Relaxed point defects in Cu2ZnSiTe2S2 (Fmm2)

Each is one defect in a periodic cell, named by the atoms that it adds and removes. Nearby atoms may have rearranged, and its site needn't be the most stable one. Unless it was free, the lattice is the bulk crystal's, which may come from another functional.

One S vacancy (Cu12S11Si6Te12Zn6, charge -2), loosely relaxed in r2SCAN+rVV10:
47
Lattice="-3.9064 8.0158 5.5495 -3.9064 8.0158 -5.5495 -7.8128 -8.0158 0" pbc="T T T"
S -9.93 3.899 -4.457
S -5.642 3.958 -4.477
S -9.652 -0.052 -4.422
S -5.848 7.938 -4.405
Zn -7.789 3.967 -3.339
Si -7.833 -0.067 -3.187
Si -7.714 7.961 -3.241
Si -11.696 3.936 -3.124
Si -3.881 4.059 -3.145
Zn -11.673 -0.033 -3.028
Te -11.765 6.079 -1.855
Te -7.665 1.954 -1.74
Te -7.848 5.984 -1.714
Te -7.751 9.905 -1.667
Te -3.832 2.08 -1.605
Te -7.976 -1.914 -1.513
Te -11.523 2.034 -1.396
Te -3.81 5.93 -1.415
Cu -1.781 1.868 -0.059
Cu -13.674 6.003 -0.106
Cu -9.894 5.952 -0.11
Cu -5.964 -2.066 0.034
Cu -5.954 5.981 -0.043
Cu -9.741 9.969 -0.017
Cu -5.836 9.987 0.014
Cu -5.795 2.007 0.051
Cu -9.344 1.913 0.197
Cu -10.098 -0.36 0.525
S -9.495 -4.196 1.12
S -5.553 -0.033 1.067
S -9.606 3.989 1.136
S -6.026 4.001 1.138
S -9.968 7.946 1.077
S -6.064 7.961 1.099
S -6.015 12.054 1.092
Zn -8.129 0.312 1.747
Si -4.036 7.838 1.96
Zn -3.773 3.964 2.332
Zn -11.758 4.019 2.434
Si -7.808 3.994 2.401
Zn -7.996 7.995 2.422
Te -11.664 1.764 3.697
Te -3.955 6.053 3.818
Te -7.768 1.989 3.887
Te -7.883 5.917 3.99
Cu -9.788 1.928 5.465
Cu -5.849 5.963 5.519

One S vacancy (Cu12S11Si6Te12Zn6, charge -1, atomic moments summing to 0.7 μB), loosely relaxed in r2SCAN+rVV10:
47
Lattice="-3.9064 8.0158 5.5495 -3.9064 8.0158 -5.5495 -7.8128 -8.0158 0" pbc="T T T"
S -9.903 3.915 -4.46
S -9.643 -0.048 -4.413
S -5.651 3.971 -4.444
S -5.897 7.928 -4.416
Zn -7.807 3.977 -3.277
Si -7.842 -0.055 -3.158
Si -11.685 3.959 -3.153
Si -7.757 7.965 -3.223
Zn -11.704 -0.015 -3.073
Si -3.849 4.05 -3.148
Te -11.78 6.098 -1.876
Te -7.675 1.946 -1.661
Te -7.862 6.003 -1.674
Te -3.809 2.071 -1.619
Te -7.764 9.907 -1.646
Te -7.986 -1.906 -1.469
Te -11.552 2.05 -1.451
Te -3.844 5.953 -1.45
Cu -9.918 5.95 -0.096
Cu -13.683 6.023 -0.121
Cu -5.929 -2.057 0.013
Cu -1.798 1.873 -0.029
Cu -5.738 2.014 0.047
Cu -5.952 5.991 -0.027
Cu -9.748 9.974 0.01
Cu -5.83 10.014 0.008
Cu -9.46 1.845 0.174
Cu -10.058 -0.535 0.409
S -9.495 -4.174 1.106
S -5.588 -0.03 1.067
S -9.637 3.961 1.13
S -6.028 4.005 1.125
S -9.974 7.944 1.104
S -5.925 7.982 1.088
S -5.997 12.072 1.087
Zn -8.164 0.259 1.791
Si -3.924 7.873 2.011
Zn -3.778 3.942 2.326
Zn -11.77 4.021 2.443
Si -7.819 3.988 2.378
Zn -7.933 8.006 2.374
Te -11.654 1.781 3.737
Te -3.953 6.046 3.807
Te -7.775 1.984 3.861
Te -7.876 5.93 3.948
Cu -9.764 1.933 5.486
Cu -5.869 5.944 5.516

One Te vacancy (Cu12S12Si6Te11Zn6, charge -2), relaxed in r2SCAN+rVV10:
47
Lattice="-3.9064 8.0158 5.5495 -3.9064 8.0158 -5.5495 -7.8128 -8.0158 0" pbc="T T T"
Cu -10.442 1.993 -5.172
S -9.479 0.023 -4.451
S -5.803 4.016 -4.474
S -9.926 4.121 -4.398
Zn -11.728 0.214 -3.406
Si -3.93 4.049 -3.305
Si -7.912 8.063 -3.259
Si -7.712 -0.126 -3.161
Zn -7.837 4.008 -3.188
Si -11.719 4.141 -3.162
Te -7.792 -2.263 -1.907
Te -3.902 6.073 -1.802
Te -7.693 1.898 -1.663
Te -7.83 6.123 -1.674
Te -7.962 10.02 -1.693
Te -11.741 2.153 -1.632
Te -3.56 2.168 -1.628
Te -11.718 6.052 -1.585
Cu -9.682 -1.995 -0.217
Cu -5.993 -1.94 -0.134
Cu -9.7 2.035 -0.08
Cu -5.649 2.024 -0.127
Cu -5.808 5.992 -0.107
Cu -10.011 10.041 -0.103
Cu -5.981 10.047 -0.075
Cu -13.721 6.037 0.021
Cu -9.724 6.056 0.03
Cu -1.268 2.026 0.278
S -9.883 -0.022 0.941
S -2.213 0.051 1.037
S -9.505 4.022 1.025
S -5.697 8.006 0.973
S -6.12 12.038 1.029
S -9.603 -3.902 1.129
S -5.808 0.024 1.053
S -5.911 4.015 1.064
S -9.82 8.078 1.109
Si -11.69 0.253 2.188
Si -7.794 4.032 2.244
Zn -7.902 0.073 2.329
Zn -7.717 8.101 2.335
Zn -3.889 4.162 2.368
Zn -11.633 1.862 3.892
Te -8.18 2.142 3.91
Te -7.806 5.979 3.853
Te -3.892 6.296 3.863
Cu -5.864 6.028 5.491

One Te vacancy (Cu12S12Si6Te11Zn6, charge -3, atomic moments summing to 0.6 μB), relaxed in r2SCAN+rVV10:
47
Lattice="-3.9064 8.0158 5.5495 -3.9064 8.0158 -5.5495 -7.8128 -8.0158 0" pbc="T T T"
Cu -10.466 1.943 -5.201
S -5.824 3.998 -4.46
S -9.919 4.079 -4.39
Zn -11.728 0.364 -3.639
Si -3.954 4.068 -3.287
Si -8.014 8.041 -3.278
Si -7.638 -0.201 -3.169
Zn -7.846 3.993 -3.159
Si -11.71 4.103 -3.144
Te -7.791 -2.395 -1.919
Te -3.896 6.174 -1.897
Te -7.689 1.855 -1.674
Te -7.82 6.122 -1.663
Te -7.959 10.014 -1.711
Te -11.733 2.125 -1.601
Te -3.572 2.196 -1.597
Te -11.71 6.025 -1.575
Cu -9.697 -2.005 -0.247
Cu -6.019 -1.984 -0.13
Cu -9.68 1.994 -0.06
Cu -5.679 2.027 -0.112
Cu -5.746 6.017 -0.123
Cu -9.971 10.02 -0.094
Cu -5.982 10.016 -0.069
Cu -1.982 -1.995 -0.018
Cu -13.718 6.021 0.035
Cu -9.706 6.03 0.031
Cu -1.214 1.982 0.306
S -9.906 -0.045 0.975
S -5.918 0.005 1.047
S -2.38 0.041 1.01
S -9.465 3.988 1.024
S -5.704 8.005 1.01
S -6.164 12.019 1.017
S -9.597 -3.918 1.145
S -5.873 4.032 1.067
S -13.232 8.005 1.061
S -9.741 8.052 1.121
Zn -7.951 0.054 2.342
Si -11.703 0.347 2.257
Si -7.762 4.025 2.252
Zn -3.863 4.212 2.414
Zn -7.69 8.121 2.368
Zn -11.67 2.253 3.795
Te -8.149 2.138 3.925
Te -7.808 5.972 3.862
Te -3.914 6.354 3.915

One Cu vacancy (Cu11S12Si6Te12Zn6, charge -1), loosely relaxed in r2SCAN+rVV10:
47
Lattice="-3.9064 8.0158 5.5495 -3.9064 8.0158 -5.5495 -7.8128 -8.0158 0" pbc="T T T"
S -9.57 -0.028 -4.498
S -9.953 4.028 -4.502
S -6.002 8.025 -4.452
S -5.711 3.991 -4.447
Zn -11.618 0.023 -3.257
Zn -7.908 3.978 -3.252
Si -7.838 -0.042 -3.229
Si -11.684 4.046 -3.228
Si -3.907 4.001 -3.207
Si -7.803 8.019 -3.21
Te -7.807 1.918 -1.662
Te -11.725 2.086 -1.663
Te -3.906 5.97 -1.666
Te -7.83 6.054 -1.671
Te -7.805 -1.962 -1.636
Te -3.863 2.063 -1.637
Te -11.728 5.97 -1.641
Te -7.849 9.954 -1.638
Cu -9.785 -2.006 -0.005
Cu -5.873 -1.96 0.027
Cu -1.968 -2.009 0.003
Cu -9.776 2.01 -0.008
Cu -5.851 2.02 -0.033
Cu -1.876 2.001 -0.04
Cu -13.686 5.976 0.015
Cu -9.774 6.011 -0.005
Cu -5.88 6.027 -0.034
Cu -9.86 10.024 -0.045
Cu -5.882 10.011 -0.03
S -9.611 -4.014 1.104
S -9.933 0.002 1.097
S -5.707 0.03 1.108
S -9.586 4.006 1.099
S -5.993 4.025 1.073
S -9.909 8.02 1.099
S -5.71 8.011 1.085
S -5.993 11.998 1.116
Zn -3.9 4.003 2.329
Zn -7.813 8.014 2.333
Zn -7.814 0.075 2.383
Zn -11.706 3.926 2.402
Si -7.782 3.993 2.354
Si -3.922 8.033 2.366
Te -7.817 5.962 3.906
Te -3.912 6.056 3.904
Te -11.567 1.879 3.984
Te -7.957 2.126 3.961

One Zn vacancy (Cu12S12Si6Te12Zn5, charge -2), loosely relaxed in r2SCAN+rVV10:
47
Lattice="-3.9064 8.0158 5.5495 -3.9064 8.0158 -5.5495 -7.8128 -8.0158 0" pbc="T T T"
Cu -9.746 2.006 -5.48
Cu -5.888 6.021 -5.474
S -9.441 -0.005 -4.46
S -9.906 4.038 -4.433
S -5.699 3.988 -4.425
S -6.172 8.028 -4.441
Si -7.723 -0.002 -3.258
Zn -7.805 4.009 -3.196
Si -7.901 8.024 -3.25
Si -11.708 3.943 -3.145
Si -3.902 4.07 -3.138
Te -11.734 1.855 -1.866
Te -3.896 6.156 -1.86
Te -7.829 -1.943 -1.661
Te -7.805 9.966 -1.652
Te -7.82 1.928 -1.643
Te -3.896 2.085 -1.619
Te -11.726 5.919 -1.622
Te -7.817 6.09 -1.638
Cu -9.906 -2.006 -0.077
Cu -9.92 2.014 -0.084
Cu -5.737 6.02 -0.092
Cu -5.74 10.023 -0.085
Cu -5.895 -1.991 -0.027
Cu -5.888 2.016 -0.017
Cu -9.758 6.001 -0.01
Cu -9.75 10.024 -0.014
Cu -1.988 2.021 0.073
Cu -13.66 6.005 0.065
S -9.596 -3.967 1.105
S -9.942 0.009 1.096
S -5.841 0.001 1.11
S -9.612 3.971 1.079
S -5.992 4.044 1.074
S -9.774 8.017 1.108
S -5.674 8.008 1.094
S -6.01 11.984 1.106
Zn -11.733 3.982 2.342
Si -7.803 4.007 2.324
Zn -3.882 4.035 2.34
Si -11.715 0.004 2.376
Zn -7.886 -0.018 2.371
Zn -7.732 8.028 2.367
Te -7.823 2.078 3.912
Te -7.793 5.937 3.914
Te -11.712 1.937 3.967
Te -3.914 6.085 3.961

One Si vacancy (Cu12S12Si5Te12Zn6, charge -4), loosely relaxed in r2SCAN+rVV10:
47
Lattice="-3.9064 8.0158 5.5495 -3.9064 8.0158 -5.5495 -7.8128 -8.0158 0" pbc="T T T"
S -9.643 -0.002 -4.476
S -5.964 8.009 -4.468
S -9.927 4.009 -4.436
S -5.676 3.995 -4.442
Zn -7.799 4.011 -3.285
Zn -11.706 -0.001 -3.177
Si -7.847 -0.006 -3.233
Si -11.717 4.001 -3.16
Si -3.897 4.018 -3.154
Si -7.764 8.017 -3.239
Te -7.799 -1.977 -1.73
Te -7.799 1.966 -1.707
Te -7.806 6.056 -1.704
Te -7.821 9.986 -1.728
Te -11.729 2.061 -1.561
Te -3.9 2.073 -1.588
Te -11.727 5.946 -1.592
Te -3.889 5.961 -1.55
Cu -6.027 -5.987 -0.056
Cu -9.634 13.998 -0.066
Cu -9.665 -1.969 0.04
Cu -5.893 -2.015 -0.021
Cu -9.705 1.969 0.03
Cu -5.882 2.03 0
Cu -1.805 2.042 -0.041
Cu -13.85 5.983 -0.042
Cu -9.744 5.993 -0.012
Cu -9.763 10.034 -0.038
Cu -5.982 9.998 0.048
Cu -5.932 6.069 0.066
S -9.573 -4.001 1.127
S -9.659 0.004 1.071
S -5.659 -0.012 1.08
S -9.567 3.994 1.105
S -6.032 4.024 1.115
S -9.945 8.024 1.083
S -5.929 8.034 1.106
S -6.035 12.027 1.137
Zn -7.799 -0.018 2.271
Zn -7.818 8.026 2.271
Si -7.806 4.006 2.372
Zn -11.717 3.843 2.469
Zn -3.88 4.164 2.469
Te -11.723 1.734 3.778
Te -3.915 6.272 3.778
Te -7.838 2.052 3.93
Te -7.804 5.953 3.941

One Si vacancy (Cu12S12Si5Te12Zn6, charge -3, atomic moments summing to 0.7 μB), loosely relaxed in r2SCAN+rVV10:
47
Lattice="-3.9064 8.0158 5.5495 -3.9064 8.0158 -5.5495 -7.8128 -8.0158 0" pbc="T T T"
S -9.641 -0.006 -4.459
S -5.674 4.023 -4.454
S -9.931 3.991 -4.441
S -5.984 8.027 -4.433
Zn -7.8 4.016 -3.279
Si -7.838 -0.033 -3.231
Si -11.714 3.987 -3.155
Si -3.895 4.031 -3.155
Si -7.792 8.054 -3.217
Zn -11.709 0.002 -3.148
Te -7.792 -2.041 -1.743
Te -7.789 1.946 -1.709
Te -7.813 6.072 -1.696
Te -7.817 10.05 -1.708
Te -3.908 2.073 -1.614
Te -11.716 5.938 -1.608
Te -11.723 2.059 -1.549
Te -3.887 5.96 -1.545
Cu -6.017 -6 -0.064
Cu -13.823 5.987 -0.058
Cu -9.646 -1.972 0.029
Cu -5.891 -2.018 -0.008
Cu -9.687 1.941 0.022
Cu -5.875 2.035 -0.001
Cu -1.845 2.032 -0.037
Cu -9.749 5.98 0
Cu -9.769 10.048 -0.025
Cu -5.93 6.073 0.056
Cu -5.972 9.991 0.07
S -9.573 -4.008 1.114
S -9.684 -0.017 1.086
S -5.667 -0.001 1.076
S -9.56 3.968 1.094
S -6.025 4.032 1.11
S -9.949 8.022 1.075
S -5.917 8.025 1.12
S -6.026 12.033 1.116
Zn -7.801 -0.016 2.262
Zn -7.828 8.021 2.258
Zn -11.688 3.776 2.387
Si -7.799 4.003 2.376
Zn -3.868 4.235 2.404
Te -11.743 1.672 3.817
Te -3.923 6.36 3.824
Te -7.832 2.052 3.928
Te -7.814 5.957 3.937
Cu -5.764 6.014 5.501

One interstitial S atom (Cu12S13Si6Te12Zn6, charge -2), loosely relaxed in r2SCAN+rVV10:
49
Lattice="-3.9064 8.0158 5.5495 -3.9064 8.0158 -5.5495 -7.8128 -8.0158 0" pbc="T T T"
S -5.958 7.988 -4.578
S -10.074 -0.072 -4.395
Zn -7.766 3.866 -3.534
Si -7.806 8.016 -3.406
Si -8.29 -0.014 -3.173
Si -11.701 4.017 -3.165
Si -3.847 4.05 -3.155
Zn -4.162 8.018 -3.029
Te -7.824 5.941 -2.08
Te -7.794 10.088 -2.073
Te -7.932 -1.972 -1.675
Te -7.927 2.011 -1.725
Te -11.836 2.115 -1.522
Te -3.916 2.12 -1.544
Te -11.576 5.911 -1.503
Te -4.05 5.923 -1.48
Cu -1.85 1.993 -0.063
Cu -5.994 2.078 -0.051
Cu -9.631 13.972 -0.069
Cu -5.97 -2.004 -0.048
Cu -9.794 -1.931 0.022
Cu -9.771 2.082 0.009
Cu -13.674 5.967 -0.006
Cu -13.68 9.925 0.01
Cu -6.29 6.174 0.109
Cu -9.37 9.84 0.108
Cu -6.156 9.882 0.097
Cu -9.389 6.178 0.186
S -7.827 8.03 0.396
S -9.499 -3.999 1.013
S -6.09 -4.032 1.023
S -5.743 0.031 0.97
S -6.173 4.1 1.042
S -5.025 8.006 1.024
S -9.431 11.93 1.011
S -9.453 0.067 1.137
S -9.597 4.095 1.128
S -10.611 8.015 1.077
S -6.008 11.949 1.101
Zn -3.884 4.129 1.998
Si -11.256 0.001 2.328
Zn -11.72 4.006 2.283
Si -7.852 3.971 2.418
Zn -7.566 -0.004 2.517
Zn -7.902 8.021 2.572
Te -11.609 1.952 3.847
Te -3.781 6.006 3.795
Te -7.807 5.912 4.016
Te -7.677 2.084 4.087

One interstitial S atom (Cu12S13Si6Te12Zn6, charge -1, atomic moments summing to 0.8 μB), loosely relaxed in r2SCAN+rVV10:
49
Lattice="-3.9064 8.0158 5.5495 -3.9064 8.0158 -5.5495 -7.8128 -8.0158 0" pbc="T T T"
Cu -9.752 1.955 -5.513
S -9.991 4 -4.494
S -5.953 7.992 -4.548
S -9.993 -0.046 -4.386
Zn -7.744 3.811 -3.55
Si -7.788 8.011 -3.362
Si -3.879 4.012 -3.161
Si -8.268 0.002 -3.084
Si -11.709 3.999 -3.146
Zn -4.118 8.034 -3.039
Te -7.813 5.895 -2.068
Te -7.759 10.108 -2.036
Te -7.891 2.022 -1.666
Te -7.914 -1.978 -1.629
Te -3.909 2.042 -1.619
Te -11.818 2.105 -1.502
Te -11.601 5.92 -1.514
Te -4.001 5.921 -1.502
Cu -1.864 1.978 -0.085
Cu -9.668 13.979 -0.066
Cu -5.917 -1.999 -0.031
Cu -9.77 2.082 0.038
Cu -5.905 2.092 -0.037
Cu -13.671 5.977 0.022
Cu -9.447 6.133 0.032
Cu -6.176 6.258 0.005
Cu -9.42 9.767 -0.026
Cu -9.782 -1.972 0.061
Cu -6.144 9.905 0.094
S -7.792 7.987 0.309
S -9.524 -4.035 1.045
S -5.709 0.033 1.001
S -6.15 4.126 1.028
S -9.449 11.907 0.977
S -9.472 0.052 1.134
S -9.594 4.093 1.137
S -5.068 8.041 1.071
S -6.015 11.973 1.125
S -10.512 8.001 1.19
Zn -3.921 4.171 2.03
Si -11.261 0.002 2.345
Zn -11.717 4.013 2.313
Si -7.834 4.02 2.407
Zn -7.567 -0.011 2.492
Zn -8.408 8.001 2.457
Te -3.79 6.03 3.83
Te -11.589 1.952 3.866
Te -7.701 2.094 4.044
Te -7.808 5.979 3.962

One interstitial Zn atom (Cu12S12Si6Te12Zn7, charge +1, atomic moments summing to 0.6 μB), relaxed in r2SCAN+rVV10:
49
Lattice="-3.9064 8.0158 5.5495 -3.9064 8.0158 -5.5495 -7.8128 -8.0158 0" pbc="T T T"
Cu -5.906 5.995 -5.51
S -9.857 3.901 -4.523
S -5.839 8.018 -4.456
S -5.721 3.994 -4.429
S -9.634 -0.013 -4.327
Si -11.654 3.913 -3.241
Zn -7.816 3.941 -3.199
Si -3.908 4.037 -3.196
Si -7.615 8.002 -3.222
Zn -11.682 -0.007 -3.098
Si -7.821 0.002 -3.104
Te -3.89 2.084 -1.661
Te -11.715 5.933 -1.697
Te -7.87 6.051 -1.688
Te -7.839 9.951 -1.674
Te -7.851 -1.944 -1.554
Te -11.725 2.06 -1.566
Te -3.915 5.937 -1.586
Te -7.839 1.933 -1.539
Cu -5.946 6.027 -0.066
Cu -13.754 6.117 -0.073
Cu -5.841 -2.09 -0.015
Cu -5.822 2.03 -0.022
Cu -1.974 2.015 0.027
Cu -9.813 6.027 0.04
Cu -9.792 10.021 0.04
Cu -5.932 10.096 -0.013
Cu -9.814 -1.968 0.109
Cu -9.806 1.973 0.12
S -5.408 -0.032 0.951
S -5.976 4.041 1.038
S -5.96 8.035 1.005
S -9.58 -4.022 1.116
S -9.604 4.024 1.112
S -9.985 8.025 1.114
S -6.032 12.106 1.066
S -10.135 0.002 1.224
Zn -3.875 3.977 2.281
Zn -11.743 4.083 2.314
Si -7.759 4.074 2.282
Zn -7.947 8.038 2.341
Si -4.229 8.02 2.267
Zn -6.969 -0.005 2.572
Zn -9.634 -0.009 3.675
Te -7.786 2.086 3.844
Te -11.821 1.975 3.854
Te -7.809 5.965 3.887
Te -4.039 6.045 3.858
Cu -9.806 1.866 5.456

One interstitial Si atom (Cu12S12Si7Te12Zn6, charge +4), loosely relaxed in r2SCAN+rVV10:
49
Lattice="-3.9064 8.0158 5.5495 -3.9064 8.0158 -5.5495 -7.8128 -8.0158 0" pbc="T T T"
S -5.756 8.016 -4.567
S -9.556 0.031 -4.454
S -10.14 4.063 -4.366
Si -12.071 3.938 -3.277
Si -9.769 6.027 -3.261
Si -7.444 8.075 -3.273
Si -7.78 -0.054 -3.2
Zn -11.599 0.044 -3.234
Si -3.739 3.984 -3.197
Zn -6.974 3.717 -2.921
Te -11.842 6.046 -1.772
Te -7.708 5.978 -1.766
Te -11.77 2.096 -1.664
Te -3.987 5.982 -1.69
Te -7.774 9.916 -1.668
Te -7.863 -1.969 -1.621
Te -7.911 1.824 -1.57
Te -3.923 2.05 -1.629
Cu -9.87 -1.98 -0.062
Cu -5.861 -1.996 -0.077
Cu -1.946 2 -0.074
Cu -5.92 2.083 -0.075
Cu -9.894 2.093 0.043
Cu -9.79 6.025 -0.005
Cu -9.678 9.946 0.038
Cu -5.874 10.024 -0.013
Cu -9.601 13.996 -0.038
Cu -5.755 6.01 0.145
Cu -13.835 6.05 0.162
S -10.184 0.04 0.976
S -2.037 4.001 0.977
S -9.355 11.973 0.992
S -6.069 4.007 1.098
S -9.622 4.055 1.076
S -9.903 7.983 1.087
S -5.861 8.032 1.111
S -5.875 12.022 1.093
S -5.466 -0.05 1.191
Zn -4.022 3.945 2.301
Zn -11.654 3.993 2.34
Si -4.078 8.031 2.348
Si -7.849 4.068 2.354
Zn -7.893 8.002 2.379
Zn -8.656 0.27 2.607
Te -3.821 6.025 3.835
Te -11.685 1.95 3.909
Te -7.731 2.17 3.961
Te -7.723 5.958 3.978
Cu -9.709 1.997 5.512

One interstitial Si atom (Cu12S12Si7Te12Zn6, charge +2), loosely relaxed in r2SCAN+rVV10:
49
Lattice="-3.9064 8.0158 5.5495 -3.9064 8.0158 -5.5495 -7.8128 -8.0158 0" pbc="T T T"
Cu -5.822 5.959 -5.495
S -9.834 3.895 -4.539
S -5.65 3.935 -4.455
S -9.531 -0.027 -4.419
S -5.742 7.98 -4.434
Si -11.649 3.918 -3.282
Zn -7.739 3.917 -3.229
Si -3.824 4.008 -3.235
Zn -11.567 -0.007 -3.138
Si -7.75 -0.035 -3.137
Si -7.466 7.972 -3.128
Te -11.506 6.046 -1.891
Te -3.82 2.056 -1.68
Te -7.793 5.989 -1.681
Te -7.776 9.947 -1.652
Te -7.826 -1.991 -1.597
Te -7.8 1.906 -1.575
Te -11.685 2.088 -1.606
Te -3.872 5.914 -1.625
Cu -13.579 6.107 -0.177
Cu -5.88 5.96 -0.054
Cu -5.862 -2.03 -0.001
Cu -5.793 1.987 -0.05
Cu -1.914 1.967 0.027
Cu -9.753 5.99 0.02
Cu -9.765 9.957 0.03
Cu -5.868 10.067 -0.017
Cu -9.798 -1.991 0.076
Cu -9.788 1.93 0.086
S -5.153 -0.024 0.922
S -5.99 7.991 0.991
S -5.928 12.104 1.017
S -9.556 -4.042 1.077
S -9.581 3.974 1.077
S -5.954 3.983 1.067
S -9.906 7.97 1.12
S -10.222 -0.032 1.182
Si -7.296 -0.164 1.51
Zn -3.834 3.937 2.273
Zn -11.678 4.025 2.288
Si -7.763 3.95 2.286
Si -4.285 7.985 2.261
Zn -7.914 7.927 2.408
Zn -9.625 -0.039 3.574
Te -7.608 1.833 3.661
Te -11.76 1.924 3.857
Te -7.762 5.812 3.938
Te -3.971 6.029 3.862
Cu -9.63 1.869 5.362

One interstitial Si atom (Cu12S12Si7Te12Zn6, charge +3, atomic moments summing to 0.7 μB), loosely relaxed in r2SCAN+rVV10:
49
Lattice="-3.9064 8.0158 5.5495 -3.9064 8.0158 -5.5495 -7.8128 -8.0158 0" pbc="T T T"
S -9.555 0.002 -4.455
S -5.751 8.031 -4.55
S -10.16 3.931 -4.417
Si -12.021 3.885 -3.286
Si -9.784 6.045 -3.323
Si -7.49 8.14 -3.313
Zn -11.592 -0.003 -3.218
Si -7.777 -0.034 -3.196
Si -3.742 3.975 -3.196
Zn -7.008 3.847 -2.888
Te -11.768 2.047 -1.652
Te -3.966 5.949 -1.668
Te -11.836 5.951 -1.693
Te -7.715 6.077 -1.733
Te -7.788 9.959 -1.668
Te -7.86 -1.947 -1.61
Te -7.889 1.88 -1.598
Te -3.922 2.048 -1.635
Cu -5.868 -2.008 -0.087
Cu -1.942 2.007 -0.08
Cu -9.773 6.022 -0.052
Cu -9.855 -1.984 -0.035
Cu -9.872 2.09 0.036
Cu -5.904 2.071 -0.046
Cu -9.698 9.947 0.033
Cu -5.883 10.03 -0.023
Cu -9.624 14.005 -0.007
Cu -13.804 6.024 0.125
Cu -5.787 6.038 0.133
S -10.154 0.041 1.001
S -2.022 3.994 1.001
S -9.374 11.971 1.008
S -5.428 0.088 1.09
S -6.081 4.027 1.086
S -9.617 4.058 1.082
S -9.9 7.975 1.094
S -5.858 8.05 1.117
S -5.879 12.017 1.097
Zn -11.653 4.024 2.344
Zn -4.026 3.97 2.294
Si -4.074 8.039 2.344
Si -7.847 4.048 2.36
Zn -7.889 7.987 2.394
Zn -8.625 0.14 2.661
Te -3.858 6.045 3.841
Te -11.693 1.962 3.889
Te -7.743 2.119 3.938
Te -7.734 5.937 3.989
Cu -9.728 1.967 5.511

S in place of one Cu atom (Cu11S13Si6Te12Zn6, charge +1), loosely relaxed in r2SCAN+rVV10:
48
Lattice="-3.9064 8.0158 5.5495 -3.9064 8.0158 -5.5495 -7.8128 -8.0158 0" pbc="T T T"
S -10.377 0.74 -4.812
S -9.984 4.102 -4.476
S -5.738 4.05 -4.452
Zn -7.923 4.031 -3.291
Zn -4.262 8.207 -3.313
Si -7.384 -0.054 -3.159
Si -11.706 4.122 -3.199
Si -3.936 4.071 -3.22
Si -7.952 8.075 -3.197
Te -7.81 1.936 -1.731
Te -7.77 6.085 -1.701
Te -3.825 6.092 -1.748
Te -7.885 10.021 -1.657
Te -7.591 -2.023 -1.621
Te -3.912 2.146 -1.634
Te -11.777 2.168 -1.621
Te -11.698 6.079 -1.638
Cu -13.649 5.71 -0.151
Cu -9.684 -1.941 -0.099
Cu -9.781 2.001 -0.052
Cu -5.905 2.066 -0.054
Cu -5.77 6.01 -0.102
Cu -9.695 6.057 -0.054
Cu -9.894 10.109 -0.095
Cu -2.007 -1.956 0.026
Cu -1.948 2.13 -0.035
Cu -5.925 9.936 -0.043
Cu -5.74 -1.912 0.1
S -2.333 0.102 1.016
S -9.546 4.024 1.009
S -9.652 8.089 1.018
S -9.608 -3.907 1.099
S -9.899 0.024 1.081
S -5.833 0.1 1.124
S -5.992 4.058 1.067
S -5.642 7.97 1.063
S -6.026 11.886 1.118
S -13.119 7.264 1.498
Zn -11.639 3.983 2.22
Si -11.695 0.031 2.344
Si -7.788 4.019 2.327
Zn -3.908 4.042 2.293
Zn -7.642 8.122 2.306
Zn -7.881 0.18 2.401
Te -11.717 2.005 3.865
Te -7.792 6.03 3.874
Te -3.957 6.07 3.928
Te -8.061 2.212 3.991

S in place of one Si atom (Cu12S13Si5Te12Zn6, charge +1, atomic moments summing to 0.8 μB), relaxed in r2SCAN+rVV10:
48
Lattice="-3.9064 8.0158 5.5495 -3.9064 8.0158 -5.5495 -7.8128 -8.0158 0" pbc="T T T"
Cu -9.721 2.012 -5.48
S -9.663 -0.006 -4.365
S -9.975 4.013 -4.447
S -5.687 4.011 -4.422
S -5.915 8.014 -4.438
Zn -7.827 3.993 -3.292
Si -7.861 -0.028 -3.153
Si -7.744 8.033 -3.228
Si -11.752 3.991 -3.144
Si -3.924 4.025 -3.125
Zn -3.93 8.014 -3.091
Te -7.728 -2.047 -1.678
Te -7.716 1.979 -1.665
Te -7.895 6.045 -1.708
Te -7.892 10.017 -1.702
Te -3.831 2.053 -1.604
Te -11.74 5.979 -1.627
Te -11.69 2.071 -1.528
Te -3.862 5.958 -1.52
Cu -5.973 6.054 -0.075
Cu -5.97 10.031 -0.078
Cu -9.602 -1.991 0.021
Cu -5.789 -2.007 -0.005
Cu -9.612 1.982 0.004
Cu -5.786 2.049 0.009
Cu -1.802 2.007 -0.023
Cu -9.803 6 0.008
Cu -9.818 10.048 0.016
Cu -9.601 14.013 -0.017
Cu -13.604 5.996 0.107
S -9.446 -0.002 0.943
S -6.275 8.04 0.912
S -9.596 -4.028 1.108
S -5.587 0.008 1.051
S -9.579 4.002 1.089
S -6.026 4.051 1.086
S -10.031 8.021 1.082
S -6.057 12.013 1.12
Zn -7.647 0.004 2.255
Zn -11.735 3.906 2.292
Zn -3.924 4.087 2.297
S -4.518 7.983 2.295
Si -7.809 4.026 2.366
Zn -8.075 8.017 2.368
Te -11.621 1.838 3.869
Te -7.835 2.052 3.907
Te -7.713 5.965 3.946
Te -3.788 6.144 3.898
